Relaxed structures from a DFT study of these cases:
- Sn on Ga's site with added H near the interface of amorphous Al2O3 on amorphous InGaZnO4
- Sn on Ga's site near the interface of amorphous Al2O3 on amorphous InGaZnO4

They can include metastable forms and reference structures, such as a clean host or a free molecule. Learned potentials proposed many of the starting structures, and made any amorphous part.

A periodic cell (Al52Ga19HIn20O158SnZn20, charge +4), relaxed in r2SCAN:
271
Lattice="11 0 0 0 11 0 0 0 25.6374" pbc="T T T"
Ga 8.278 3.752 0.239
O 7.552 9.482 0.217
O 0.268 9.921 0.217
In 2.569 3.946 0.499
O 5.68 7.18 0.645
Zn 6.931 0.239 0.727
Zn 3.537 0.561 0.692
In 9.401 9.123 1.009
Ga 5.662 5.285 1.05
O 8.967 5.312 1.071
In 3.557 7.523 1.077
O 1.387 7.743 1.142
O 5.81 3.239 1.153
In 10.961 6.154 1.156
O 3.816 5.391 1.333
O 9.111 2.784 1.611
Zn 0.034 2.894 1.643
O 0.359 0.968 1.724
O 3.052 2.197 1.694
O 3.303 9.877 1.664
Zn 1.431 9.68 1.831
O 0.925 4.495 2.179
O 5.777 0.325 2.386
O 8.729 10.673 2.393
O 9.618 7.566 2.474
Ga 5.732 2.162 2.565
O 6.36 5.568 2.834
Zn 8.411 5.862 2.902
Ga 10.306 0.324 3.076
O 4.24 7.739 3.08
Ga 2.799 2.041 3.494
Zn 8.843 2.907 3.513
O 0.354 9.768 3.482
In 4.177 9.939 3.564
O 0.991 6.727 3.705
O 7.121 2.183 3.794
O 4.554 2.737 3.903
Zn 4.931 4.742 3.926
Ga 10.69 8.014 3.91
Ga 1.291 4.896 3.985
In 7.29 10.971 4.065
O 9.377 4.604 4.192
Zn 2.811 7.138 4.219
In 5.978 7.361 4.211
O 2.851 0.441 4.387
O 1.57 3.053 4.363
O 10.072 1.516 4.462
O 5.954 9.422 4.492
O 3.172 5.232 4.578
O 7.898 6.938 4.842
O 2.849 8.838 5.098
Zn 1.456 10.166 5.11
O 8.723 10.134 5.362
Ga 5.728 2.511 5.464
O 6.17 4.328 5.51
Zn 0.136 2.994 5.68
O 10.602 8.229 5.71
O 6.563 0.96 5.888
In 8.271 5.061 5.856
O 0.856 4.995 5.958
O 5.049 6.876 6.087
In 9.701 0.595 6.434
In 2.804 4.182 6.444
In 8.552 8.301 6.38
O 4.184 2.498 6.606
Zn 0.273 6.674 6.683
O 0.707 10.784 6.805
Zn 2.816 1.017 6.893
In 3.845 8.346 6.861
O 9.745 2.681 7.024
O 1.54 2.585 7.163
O 9.355 6.439 7.223
O 4.096 10.449 7.206
Zn 5.685 5.486 7.318
In 6.337 10.895 7.607
O 7.459 4.559 7.733
O 1.638 7.817 7.653
O 7.028 8.885 7.685
O 8.418 0.491 8.104
O 4.045 4.63 8.13
Ga 0.762 9.431 8.075
In 8.069 2.672 8.414
O 6.087 1.873 8.624
Ga 4.436 2.708 8.57
In 0.291 3.104 8.759
Zn 8.62 5.695 8.87
O 3.286 1.217 9.023
O 4.139 8.336 8.954
O 10.182 9.259 9.04
Ga 3.82 10.287 9.102
O 5.978 6.213 9.255
O 9.595 4.107 9.514
O 1.984 9.844 9.473
Zn 2.292 7.642 9.558
In 6.351 8.271 9.554
O 5.588 10.377 9.692
O 10.89 1.291 9.781
In 9.26 0.054 10.005
Zn 1.651 0.677 10.043
O 1.696 3.898 10.099
Ga 4.577 5.299 10.065
O 8.399 7.11 10.166
O 8.102 1.975 10.411
O 4.541 3.441 10.354
O 0.579 6.954 10.406
Ga 10.053 7.922 10.37
Zn 6.338 1.105 10.576
O 3.23 6.469 10.761
Ga 2.968 3.007 11.224
O 7.662 10.571 11.218
In 9.227 3.27 11.458
In 1.341 5.385 11.595
Zn 7.28 6.169 11.614
O 2.308 1.367 11.719
O 9.739 9.025 11.85
O 5.376 5.744 11.863
O 6.518 8.087 11.949
O 3.774 9.219 11.918
Ga 4.501 7.408 11.993
O 5.271 1.331 12.208
O 0.009 3.256 12.381
O 8.291 4.814 12.449
Zn 4.958 10.527 12.529
O 2.818 4.199 12.615
Sn 7.886 9.416 12.76
Ga 0.908 1.49 12.872
O 10.256 0.592 12.958
Ga 10.841 9.777 13.241
Zn 4.359 4.91 13.444
O 0.867 8.191 13.426
Ga 2.591 8.928 13.356
O 0.434 5.532 13.505
O 3.572 7.217 13.548
O 7.869 2.259 13.62
Ga 6.016 2.116 13.656
O 1.532 10.6 13.774
O 5.956 3.918 14.016
Al 7.831 4.14 14.022
O 6.399 10.131 13.958
Al 0.115 3.917 14.133
O 9.293 9.582 14.345
O 0.967 2.377 14.42
Al 0.632 6.867 14.587
H 6.019 7.948 14.599
In 9.345 1.307 14.831
O 9.462 3.709 14.884
O 7.524 5.61 15.044
O 3.203 9.168 15.119
O 5.42 1.401 15.306
O 4.177 5.596 15.44
Al 3.689 7.4 15.409
O 5.679 7.53 15.4
O 2.001 6.663 15.631
O 10.189 7.141 15.55
Al 1.977 10.357 15.62
Al 6.282 10.865 15.613
O 3.117 3.32 15.837
Al 5.886 5.546 15.86
Al 9.774 8.869 15.937
O 0.708 4.232 16.013
O 7.939 0.27 16.148
Al 1.465 2.457 16.123
Al 2.507 4.973 16.1
Al 8.642 6.44 16.151
O 2.274 0.917 16.271
O 0.381 9.649 16.25
Al 4.642 2.658 16.401
O 8.201 8.196 16.402
O 10.582 1.851 16.542
Al 9.871 3.551 16.73
O 5.817 3.978 16.797
O 5.58 9.72 16.764
Al 6.544 8.175 16.998
O 8.969 5.08 17.243
O 8.144 2.735 17.253
O 3.953 7.619 17.314
O 6.709 6.316 17.387
O 2.697 10.065 17.62
Al 7.324 4.218 17.687
Al 7.949 1.072 17.768
Al 4.202 9.287 17.823
O 4.325 1.804 17.885
O 2.511 5.178 17.862
O 1.589 2.537 18.049
Al 0.93 9.541 18.019
Al 2.645 0.969 18.134
Al 2.729 6.841 18.362
O 10.381 3.485 18.531
O 1.345 7.899 18.487
O 6.527 0.473 18.625
Al 10.914 1.736 18.642
O 10.194 9.059 18.574
Al 1.204 4.243 18.701
O 6.766 8.441 18.747
O 0.903 0.16 18.796
O 9.356 0.761 18.766
O 0.16 5.699 18.981
Al 7.222 6.722 19.18
Al 9.482 4.995 19.266
O 8.972 6.786 19.342
Al 10.708 7.412 19.265
O 7.505 4.687 19.376
Al 5.135 1.457 19.452
O 4.563 9.314 19.609
Al 9.483 10.256 19.676
Al 6.398 9.925 19.805
O 3.349 0.835 19.865
O 3.45 6.712 19.963
O 0.48 1.873 20.433
O 5.969 2.769 20.44
O 1.92 4.188 20.374
O 5.943 6.341 20.35
O 8.002 10.142 20.533
Al 1.002 0.154 20.708
Al 4.852 7.734 20.741
Al 6.143 4.58 20.808
O 2.093 9.72 20.845
O 5.582 0.315 20.865
Al 3.781 10.444 20.947
O 9.776 4.66 20.984
O 0.14 7.436 21.003
Al 2.968 5.44 21.078
O 10.477 10.314 21.08
Al 1.316 2.94 21.502
O 6.202 8.748 21.461
O 4.39 4.556 21.672
Al 6.587 1.628 21.812
Al 1.696 8.175 21.795
Al 0.059 5.718 21.858
O 3.624 8.206 22.014
O 1.819 6.271 22.146
O 8.247 2.313 22.242
Al 7.589 9.59 22.16
O 7.179 4.832 22.307
Al 8.838 4.135 22.402
O 1.013 0.447 22.526
O 2.713 2.409 22.503
O 0.485 3.966 22.647
O 3.885 10.898 22.76
Al 4.142 3.335 22.934
Al 10.613 10.228 22.874
O 7 0.093 23.023
O 9.07 9.06 22.997
O 5.608 2.361 23.135
O 9.793 5.925 23.109
Al 2.483 0.814 23.312
O 0.774 8.842 23.27
O 5.018 6.427 23.63
Al 4.153 7.914 23.649
Al 6.582 5.754 23.704
Al 9.281 7.448 23.772
Al 5.357 10.825 23.763
Al 8.668 1.665 23.858
O 9.997 0.519 24.174
O 9.312 3.518 24.183
O 7.58 7.156 24.197
O 5.369 9.116 24.248
Al 0.099 3.933 24.333
O 4.054 3.46 24.696
O 2.831 8.061 24.772
O 2.148 0.527 24.974
Al 5.699 2.62 25.026
Al 1.045 8.399 25.015
O 6.693 4.609 25.087
O 7.508 1.954 25.203
O 0.994 5.155 25.21
O 10.272 7.66 25.231
Al 6.558 8.214 25.202
O 5.199 0.798 25.257
O 0.59 2.58 25.346
Al 0.435 0.751 25.485

A periodic cell (Al52Ga19HIn20O158SnZn20, charge +2), relaxed in r2SCAN:
271
Lattice="11 0 0 0 11 0 0 0 25.6374" pbc="T T T"
O 7.55 9.467 0.244
O 0.273 9.925 0.249
Ga 8.295 3.701 0.285
In 2.563 3.937 0.497
Zn 6.909 0.229 0.686
Zn 3.526 0.551 0.678
O 5.685 7.196 0.687
Ga 5.678 5.283 1.002
O 8.966 5.298 1
In 10.936 6.128 1.043
In 9.411 9.112 1.018
O 5.842 3.202 1.147
In 3.543 7.498 1.111
O 1.378 7.727 1.13
O 3.838 5.369 1.335
O 9.09 2.65 1.603
O 3.094 2.191 1.678
Zn 10.998 2.896 1.677
O 3.308 9.901 1.692
O 0.401 0.962 1.773
Zn 1.443 9.657 1.851
O 0.915 4.527 2.146
O 5.836 0.256 2.423
O 9.679 7.492 2.419
Ga 5.764 2.107 2.544
O 8.81 10.558 2.511
O 6.412 5.538 2.773
Zn 8.481 5.761 2.843
Ga 10.393 0.265 3.141
O 4.246 7.774 3.104
Ga 2.855 2.045 3.473
Zn 8.879 2.862 3.498
O 0.445 9.707 3.534
In 4.126 9.942 3.608
O 1.207 6.774 3.744
O 7.144 2.139 3.788
Ga 10.776 7.91 3.813
O 4.619 2.722 3.882
Zn 4.999 4.712 3.893
Ga 1.376 4.936 3.932
In 6.083 7.344 4.011
In 7.33 10.951 4.121
O 9.406 4.566 4.198
O 1.602 3.081 4.269
O 2.934 0.504 4.471
O 10.106 1.484 4.495
Zn 3.003 7.129 4.504
O 3.25 5.191 4.574
O 5.91 9.413 4.645
O 7.974 6.959 4.754
O 3.028 8.874 5.3
Ga 5.885 2.527 5.427
O 6.261 4.343 5.438
Zn 1.262 9.582 5.418
O 8.749 10.14 5.441
Zn 0.189 2.971 5.591
O 10.664 8.152 5.614
O 0.881 4.981 5.948
In 8.304 5.081 5.85
O 5.177 6.825 5.903
O 6.826 1.066 5.993
In 8.582 8.287 6.317
Zn 2.991 1.016 6.442
In 2.846 4.172 6.403
In 9.755 0.608 6.494
O 4.324 2.531 6.544
In 4.731 8.681 6.628
Zn 0.234 6.615 6.754
O 0.614 10.658 6.872
O 1.667 2.513 7.037
O 9.852 2.711 7.012
Zn 5.7 5.437 7.222
O 4.375 10.699 7.158
O 9.273 6.504 7.272
O 6.918 8.915 7.578
O 7.502 4.496 7.705
In 6.528 0.061 7.758
O 1.351 7.783 7.814
O 4.064 4.618 8.098
O 8.562 0.512 8.257
Ga 0.713 9.447 8.271
In 8.233 2.68 8.449
Ga 4.465 2.753 8.482
In 0.407 3.148 8.634
O 6.202 2.062 8.657
O 4.277 8.473 8.732
Zn 8.473 5.708 8.921
Ga 3.906 10.389 8.977
O 3.454 1.303 9.126
O 6.004 6.224 9.099
Zn 2.491 7.654 9.34
O 10.153 9.308 9.286
O 2.104 9.925 9.42
O 0.066 1.31 9.482
O 9.592 4.052 9.51
In 6.346 8.248 9.531
O 5.695 10.502 9.749
Zn 1.774 0.745 10.048
O 1.74 3.956 10.035
Ga 4.712 5.349 10.074
In 9.536 0.135 10.213
O 8.278 7.061 10.318
O 4.66 3.485 10.37
Ga 9.917 7.907 10.522
Zn 6.172 1.701 10.569
O 8.175 1.749 10.613
O 3.297 6.505 10.634
O 0.449 6.986 10.553
Ga 3.009 3.079 11.165
In 9.305 3.257 11.448
In 1.375 5.452 11.559
O 2.425 1.446 11.741
O 6.206 8.644 11.718
O 3.566 9.244 11.78
O 9.275 9.209 11.838
Zn 5.101 10.372 11.792
O 5.468 5.919 11.87
Ga 4.42 7.497 11.932
Zn 7.416 6.232 12.04
O 10.607 0.369 12.107
O 5.362 1.18 12.173
O 0.09 3.209 12.366
O 2.862 4.284 12.546
O 8.194 4.559 12.513
Ga 0.969 1.439 12.824
Ga 10.783 9.812 13.099
Sn 7.722 9.103 13.158
O 0.788 8.242 13.279
Ga 2.55 9.034 13.311
Zn 4.488 4.815 13.378
O 0.359 5.492 13.443
O 3.501 7.297 13.483
Ga 6.044 1.768 13.732
O 7.774 7.266 13.705
O 7.913 2.017 13.824
O 1.451 10.637 13.822
O 5.903 3.603 13.876
Al 0.006 3.87 14.112
Al 7.713 3.908 14.097
O 6.505 10.34 14.064
Al 0.601 6.886 14.438
O 0.513 2.091 14.468
O 9.442 9.924 14.451
H 6.296 7.417 14.643
O 9.389 3.753 14.914
In 9.351 1.165 15.07
O 3.13 9.167 15.105
O 7.302 5.3 15.214
O 4.101 5.552 15.326
Al 3.629 7.394 15.323
O 5.375 1.338 15.441
O 10.17 7.196 15.389
O 5.679 7.443 15.421
O 1.938 6.645 15.515
Al 1.925 10.343 15.645
O 3.025 3.258 15.763
Al 8.608 6.405 15.812
Al 6.277 10.845 15.77
O 0.691 4.177 15.87
Al 2.434 4.945 16
Al 5.708 5.575 16.027
Al 9.787 8.876 15.952
Al 1.347 2.427 16.123
O 2.175 0.909 16.296
O 8.188 8.144 16.34
O 0.378 9.623 16.317
O 7.914 0.218 16.365
Al 4.55 2.641 16.427
O 10.501 1.887 16.689
Al 9.752 3.601 16.753
O 5.542 9.636 16.8
O 5.653 3.986 16.899
Al 6.556 8.127 17.017
O 8.934 5.196 17.166
O 8.052 2.803 17.259
O 3.861 7.58 17.257
O 6.567 6.295 17.503
Al 7.263 4.35 17.633
O 2.674 10.075 17.649
O 2.432 5.173 17.772
Al 4.146 9.228 17.823
Al 7.873 1.16 17.886
O 4.221 1.814 17.928
O 1.529 2.568 18.051
Al 0.908 9.547 18.071
Al 2.571 0.975 18.162
Al 2.664 6.811 18.347
O 10.319 3.545 18.529
O 1.32 7.909 18.524
O 6.433 0.497 18.648
O 10.165 9.087 18.618
Al 10.854 1.787 18.668
Al 1.159 4.275 18.709
O 0.852 0.187 18.804
O 6.778 8.453 18.759
O 9.289 0.84 18.863
O 0.141 5.731 18.988
Al 7.212 6.734 19.226
Al 9.46 5.042 19.284
Al 10.674 7.429 19.329
O 7.498 4.695 19.366
O 8.943 6.807 19.411
Al 5.052 1.459 19.488
O 4.528 9.284 19.604
Al 9.448 10.294 19.703
Al 6.353 9.923 19.813
O 3.27 0.822 19.913
O 3.436 6.685 19.933
O 0.454 1.903 20.438
O 1.927 4.189 20.357
O 5.931 6.338 20.387
O 5.949 2.753 20.451
O 7.955 10.176 20.54
Al 0.978 0.18 20.716
Al 4.826 7.719 20.739
Al 6.139 4.57 20.803
O 2.034 9.708 20.843
O 5.518 0.3 20.884
O 9.775 4.664 20.991
Al 3.728 10.402 20.968
Al 2.953 5.444 21.09
O 0.085 7.466 21.054
O 10.436 10.371 21.104
Al 1.315 2.957 21.494
O 6.182 8.743 21.454
O 4.382 4.55 21.667
Al 6.573 1.61 21.817
Al 1.643 8.151 21.793
Al 0.054 5.753 21.851
O 3.608 8.225 22.004
O 8.236 2.301 22.244
O 1.826 6.263 22.167
Al 7.566 9.583 22.157
O 7.176 4.819 22.307
Al 8.847 4.142 22.405
O 0.998 0.471 22.528
O 2.706 2.42 22.509
O 0.476 3.956 22.643
O 3.846 10.884 22.78
Al 4.137 3.342 22.934
Al 10.605 10.238 22.882
O 6.967 0.077 23.016
O 9.05 9.063 22.997
O 5.591 2.349 23.135
O 9.786 5.906 23.129
Al 2.463 0.828 23.317
O 0.779 8.872 23.287
O 5.014 6.429 23.638
Al 4.141 7.905 23.643
Al 6.571 5.748 23.695
Al 9.271 7.444 23.757
Al 5.333 10.814 23.755
Al 8.688 1.679 23.86
O 9.997 0.515 24.198
O 9.317 3.491 24.184
O 7.57 7.152 24.197
O 5.365 9.109 24.248
Al 0.102 3.911 24.323
O 4.054 3.455 24.7
O 2.843 8.077 24.794
O 2.131 0.531 24.979
Al 5.707 2.619 25.015
Al 1.054 8.42 25.016
O 6.68 4.584 25.072
O 7.497 1.927 25.179
O 1.026 5.14 25.161
O 10.273 7.681 25.205
Al 6.546 8.204 25.208
O 5.191 0.784 25.258
O 0.587 2.581 25.377
Al 0.431 0.754 25.528

A periodic cell (Al52Ga19HIn20O158SnZn20, charge +2), relaxed in r2SCAN:
271
Lattice="11 0 0 0 11 0 0 0 25.6374" pbc="T T T"
O 7.539 9.461 0.218
O 0.256 9.902 0.235
Ga 8.274 3.675 0.277
In 2.539 3.891 0.492
Zn 6.915 0.223 0.688
Zn 3.524 0.509 0.657
O 5.68 7.182 0.712
Ga 5.646 5.253 0.999
O 8.95 5.259 1.012
In 9.389 9.096 0.994
O 5.809 3.172 1.145
In 10.914 6.103 1.055
In 3.511 7.463 1.091
O 1.348 7.701 1.127
O 3.805 5.339 1.309
O 9.035 2.601 1.601
O 3.054 2.145 1.668
Zn 10.936 2.851 1.661
O 3.266 9.871 1.674
O 0.361 0.926 1.773
Zn 1.402 9.63 1.854
O 0.868 4.457 2.149
O 5.792 0.223 2.391
O 9.611 7.473 2.387
Ga 5.706 2.07 2.534
O 8.753 10.538 2.491
O 6.346 5.475 2.781
Zn 8.425 5.732 2.836
Ga 10.335 0.234 3.135
O 4.155 7.719 3.087
Ga 2.781 1.983 3.454
Zn 8.803 2.801 3.489
O 0.378 9.672 3.521
In 4.037 9.88 3.602
O 1.087 6.707 3.721
O 7.072 2.083 3.805
Ga 10.69 7.885 3.792
O 4.546 2.665 3.87
Zn 4.918 4.661 3.897
Ga 1.253 4.867 3.934
In 6.007 7.3 3.968
In 7.241 10.886 4.095
O 9.349 4.503 4.177
O 1.56 3.006 4.332
O 2.842 0.436 4.443
Zn 2.897 7.057 4.449
O 10.025 1.428 4.51
O 3.148 5.127 4.543
O 5.823 9.351 4.605
O 7.901 6.891 4.708
O 2.906 8.798 5.264
Ga 5.784 2.424 5.414
Zn 1.145 9.506 5.441
O 8.658 10.065 5.409
O 6.178 4.242 5.451
Zn 0.074 2.874 5.62
O 10.574 8.12 5.59
In 8.249 5.02 5.821
O 5.095 6.748 5.838
O 0.753 4.895 5.906
O 6.67 0.934 5.982
In 2.696 4.009 6.299
In 8.463 8.221 6.291
Zn 2.831 0.877 6.424
In 9.614 0.511 6.508
O 4.186 2.398 6.499
In 4.569 8.571 6.613
Zn 0.155 6.557 6.695
O 0.516 10.615 6.899
O 1.543 2.392 7.086
O 9.787 2.556 7.081
Zn 5.664 5.334 7.115
O 9.207 6.458 7.2
O 4.183 10.585 7.182
O 6.762 8.816 7.515
O 7.514 4.451 7.69
O 1.191 7.72 7.817
In 6.358 10.977 7.786
O 3.917 4.49 7.972
O 8.393 0.44 8.266
Ga 0.569 9.383 8.284
Ga 4.313 2.573 8.414
In 8.133 2.638 8.464
O 6.059 1.97 8.649
In 0.325 2.952 8.741
O 4.027 8.273 8.668
Zn 8.588 5.665 8.898
O 5.888 6.053 8.98
Ga 3.725 10.231 9.004
O 3.288 1.205 9.176
O 10.051 9.296 9.324
Zn 2.248 7.533 9.431
In 6.147 8.092 9.427
O 9.627 4.037 9.501
O 1.945 9.817 9.494
Ga 4.391 5.26 9.647
O 5.494 10.24 9.667
O 10.786 1.245 9.891
O 1.742 3.868 10.016
Zn 1.576 0.611 10.105
In 9.089 0.019 10.275
O 4.593 3.492 10.285
O 8.48 7.024 10.282
O 8.02 1.974 10.552
O 0.611 6.965 10.606
Ga 10.067 7.925 10.611
Zn 6.078 2.091 10.657
O 3.309 6.358 10.671
Ga 3.002 2.959 11.138
O 5.975 7.473 11.413
O 7.48 10.226 11.427
In 9.264 3.299 11.475
In 1.285 5.281 11.628
O 2.266 1.396 11.714
Zn 5.441 10.481 11.687
Zn 7.531 6.417 11.923
Ga 4.244 7.496 11.878
O 3.799 9.357 11.853
O 9.804 9.123 12.062
O 5.227 1.347 12.168
O 0.045 3.438 12.386
O 2.882 4.179 12.511
O 8.128 4.709 12.462
O 10.305 0.687 12.965
Ga 0.973 1.54 12.956
Sn 8.054 9.509 13.179
Ga 2.747 9.151 13.377
Ga 10.96 9.891 13.389
O 3.549 7.304 13.511
O 1.012 8.355 13.486
O 0.528 5.628 13.593
O 7.702 7.604 13.566
Ga 6.032 1.873 13.707
O 7.873 2.188 13.755
O 5.88 3.745 13.891
Zn 4.077 4.382 13.904
O 1.623 10.768 13.873
O 6.539 10.457 14.043
Al 7.735 4.042 14.072
Al 0.104 4.027 14.193
H 6.905 7.539 14.171
O 1.021 2.521 14.431
Al 0.743 7.021 14.61
O 9.518 9.875 14.661
In 9.353 1.242 14.931
O 9.468 3.765 14.898
O 3.329 9.266 15.146
O 7.481 5.473 15.151
O 5.385 1.435 15.428
O 4.152 5.624 15.437
Al 3.831 7.478 15.368
O 5.733 7.495 15.454
O 10.28 7.239 15.572
O 2.07 6.786 15.693
Al 2.106 10.426 15.698
Al 6.285 10.927 15.731
O 3.145 3.414 15.792
Al 5.849 5.713 15.948
Al 8.72 6.462 16.027
O 0.728 4.305 16.071
Al 1.463 2.531 16.151
Al 2.485 5.088 16.158
Al 9.887 8.916 16.239
O 7.925 0.339 16.292
O 2.317 1.016 16.317
O 0.561 9.664 16.308
O 8.249 8.176 16.427
Al 4.655 2.733 16.461
O 10.602 1.91 16.556
Al 9.842 3.606 16.753
O 5.783 4.066 16.81
O 5.606 9.743 16.816
Al 6.558 8.168 16.951
O 9.012 5.178 17.242
O 8.127 2.846 17.277
O 3.959 7.653 17.365
O 6.707 6.302 17.497
Al 7.316 4.383 17.659
O 2.785 10.154 17.659
Al 7.925 1.197 17.844
O 2.535 5.221 17.91
Al 4.253 9.298 17.861
O 4.31 1.932 17.963
Al 1.043 9.59 18.046
O 1.597 2.602 18.073
Al 2.671 1.051 18.173
Al 2.747 6.887 18.405
O 10.175 9.101 18.403
O 10.377 3.525 18.544
O 1.377 7.968 18.58
O 6.504 0.548 18.664
Al 10.921 1.791 18.659
Al 1.183 4.311 18.714
O 6.761 8.486 18.735
O 0.915 0.201 18.8
O 9.36 0.826 18.787
O 0.151 5.758 18.924
Al 7.241 6.791 19.212
Al 9.485 5.06 19.262
Al 10.721 7.438 19.295
O 7.537 4.716 19.393
O 8.978 6.858 19.4
Al 5.131 1.509 19.5
O 4.573 9.341 19.648
Al 9.489 10.277 19.618
Al 6.399 9.957 19.804
O 3.353 0.871 19.905
O 3.463 6.735 20.006
O 0.483 1.894 20.438
O 1.901 4.234 20.392
O 5.968 6.374 20.388
O 5.99 2.798 20.469
O 8.018 10.162 20.505
Al 1.004 0.175 20.705
Al 6.182 4.609 20.806
Al 4.863 7.753 20.769
O 2.096 9.741 20.847
O 5.588 0.341 20.896
O 9.812 4.692 20.97
O 0.14 7.472 21.019
O 10.485 10.303 21.028
Al 3.778 10.455 20.966
Al 2.969 5.464 21.12
Al 1.308 2.97 21.498
O 6.22 8.773 21.471
O 4.399 4.563 21.678
Al 6.605 1.65 21.821
Al 0.079 5.77 21.847
Al 1.69 8.164 21.787
O 3.633 8.239 22.033
Al 7.611 9.608 22.138
O 8.268 2.316 22.233
O 1.839 6.272 22.207
O 7.206 4.833 22.317
Al 8.888 4.167 22.398
O 0.992 0.456 22.514
O 2.7 2.419 22.502
O 0.448 3.941 22.655
Al 10.62 10.216 22.843
O 3.874 10.914 22.771
Al 4.14 3.337 22.926
O 7.016 0.092 23.027
O 9.076 9.055 22.974
O 5.604 2.358 23.135
O 9.79 5.911 23.107
Al 2.461 0.821 23.306
O 0.793 8.864 23.273
Al 6.579 5.738 23.708
O 5.026 6.433 23.669
Al 9.265 7.438 23.748
Al 4.141 7.901 23.663
Al 5.361 10.811 23.745
Al 8.678 1.66 23.847
O 9.995 0.5 24.174
O 9.308 3.49 24.196
O 7.574 7.144 24.209
Al 0.088 3.888 24.336
O 5.357 9.111 24.26
O 4.037 3.43 24.693
O 2.827 8.059 24.796
O 2.12 0.51 24.964
Al 5.693 2.603 25.012
Al 1.037 8.398 25.006
O 6.663 4.569 25.081
O 5.188 0.774 25.248
O 7.487 1.918 25.168
O 1.007 5.114 25.177
O 10.267 7.66 25.192
Al 6.53 8.187 25.212
O 0.574 2.552 25.38
Al 0.418 0.724 25.513
